Relaxed surfaces of SnMg13Cd7Zn14Se35 (P1)

Miller indices refer to the conventional cell with roughly a = 13.7 Å, b = 12.4 Å, c = 12.5 Å, alpha = 93.4°, beta = 96.2°, gamma = 56.4°. A slab's termination, or an adsorbate's site, needn't be the most stable one. Unless it was free, the lattice is the bulk crystal's, which may come from another functional.

A (010) slab (7 Cd, 13 Mg, 35 Se, 1 Sn and 14 Zn atoms), relaxed in r2SCAN with the first 14 atoms held:
70
Lattice="12.5813 0 0 1.5007 13.6911 0 0 0 22.8643" pbc="T T F"
Se 2.4 7.411 10.987
Se 10.428 1.421 11.375
Se 3.465 3.417 11.389
Mg 11.173 3.87 11.437
Se 9.082 5.353 11.384
Mg 4.333 5.836 11.382
Mg 9.768 7.825 11.428
Se 7.666 9.286 11.366
Mg 2.914 9.853 11.383
Se 13.309 11.207 11.394
Mg 8.441 11.732 11.449
Se 6.335 13.196 11.377
Mg 14.051 13.669 11.438
Mg 5.58 1.956 11.458
Se 1.876 7.241 6.985
Se 8.927 5.277 7.137
Se 7.526 9.206 7.137
Se 6.156 13.159 7.133
Se 10.231 1.361 7.168
Se 3.245 3.359 7.183
Se 13.093 11.13 7.184
Cd 5.244 1.876 7.797
Cd 10.888 3.761 7.801
Cd 3.849 5.794 7.783
Cd 9.498 7.697 7.789
Cd 2.507 9.607 7.776
Cd 8.106 11.621 7.782
Cd 13.708 13.539 7.808
Zn 0.815 6.867 9.144
Zn 6.387 8.822 9.25
Zn 9.109 0.969 9.283
Zn 2.143 2.956 9.3
Zn 7.808 4.89 9.253
Zn 11.987 10.746 9.304
Zn 5.04 12.768 9.25
Se 1.518 0.537 9.448
Se 5.829 6.386 9.364
Se 4.423 10.365 9.362
Se 7.135 2.491 9.458
Se 12.745 4.465 9.469
Se 11.381 8.329 9.466
Se 9.99 12.249 9.454
Se 1.368 0.487 13.554
Mg 9.091 0.965 13.585
Se 6.984 2.437 13.563
Mg 2.147 2.942 13.605
Se 12.536 4.313 13.601
Mg 7.73 4.893 13.58
Se 5.614 6.354 13.552
Sn 0.947 6.944 13.601
Se 11.081 8.343 13.599
Mg 6.345 8.817 13.577
Se 4.231 10.269 13.551
Mg 11.975 10.766 13.609
Se 9.839 12.203 13.568
Mg 4.993 12.727 13.578
Zn 5.225 1.836 15.09
Zn 10.761 3.737 15.127
Zn 9.352 7.685 15.136
Zn 8.072 11.606 15.088
Zn 13.705 13.547 15.086
Zn 3.965 5.786 15.22
Zn 2.599 9.67 15.224
Se 10.482 1.423 15.693
Se 3.555 3.457 15.689
Se 9.089 5.364 15.705
Se 7.69 9.315 15.706
Se 13.407 11.237 15.688
Se 6.391 13.221 15.671
Se 2.455 7.434 16.095

A (010) slab (7 Cd, 13 Mg, 35 Se, 1 Sn and 14 Zn atoms), relaxed in r2SCAN with the first 14 atoms held:
70
Lattice="12.5813 0 0 1.5007 13.6911 0 0 0 22.8468" pbc="T T F"
Sn 0.055 0.039 11.289
Mg 5.616 1.961 11.449
Mg 4.27 5.854 11.446
Mg 9.845 7.847 11.449
Se 3.497 3.406 11.527
Mg 11.191 3.954 11.452
Se 9.083 5.405 11.527
Se 2.147 7.288 11.495
Se 7.738 9.305 11.529
Mg 2.906 9.736 11.453
Mg 8.502 11.751 11.457
Se 6.379 13.195 11.525
Se 10.261 1.571 11.567
Se 13.283 11.045 11.57
Se 3.68 3.55 7.127
Se 6.607 13.219 7.13
Se 9.188 5.368 7.225
Se 2.239 7.384 7.228
Se 7.845 9.306 7.226
Se 10.555 1.475 7.259
Se 13.43 11.27 7.259
Zn 5.285 1.858 7.735
Zn 13.813 13.595 7.734
Zn 10.887 3.781 7.827
Zn 3.978 5.824 7.782
Zn 9.502 7.672 7.811
Zn 2.553 9.684 7.829
Zn 8.243 11.609 7.781
Se 1.741 0.602 8.787
Mg 2.263 3.034 9.206
Mg 5.176 12.732 9.205
Mg 9.092 1.002 9.296
Se 6.988 2.461 9.337
Mg 7.775 4.904 9.313
Mg 0.809 6.842 9.289
Se 11.258 8.277 9.338
Mg 6.423 8.852 9.314
Mg 12.01 10.727 9.308
Se 12.646 4.379 9.356
Se 5.686 6.397 9.366
Se 4.304 10.31 9.359
Se 9.932 12.218 9.377
Se 7.078 2.506 13.498
Se 12.741 4.443 13.451
Se 5.781 6.414 13.456
Se 11.355 8.313 13.485
Se 4.412 10.315 13.459
Se 10.019 12.27 13.481
Se 1.571 0.544 13.609
Zn 2.172 2.986 13.62
Zn 7.765 4.904 13.612
Zn 0.807 6.858 13.583
Zn 6.415 8.824 13.608
Zn 5.075 12.713 13.616
Zn 9.058 1.013 13.683
Zn 11.969 10.715 13.675
Cd 5.192 1.838 15.141
Cd 10.851 3.787 15.098
Cd 3.893 5.764 15.101
Cd 9.457 7.661 15.122
Cd 2.51 9.662 15.095
Cd 8.129 11.599 15.118
Cd 13.675 13.551 15.151
Se 1.894 7.251 15.718
Se 10.219 1.389 15.777
Se 3.235 3.372 15.768
Se 8.849 5.254 15.756
Se 7.494 9.193 15.751
Se 13.101 11.134 15.778
Se 6.145 13.098 15.76
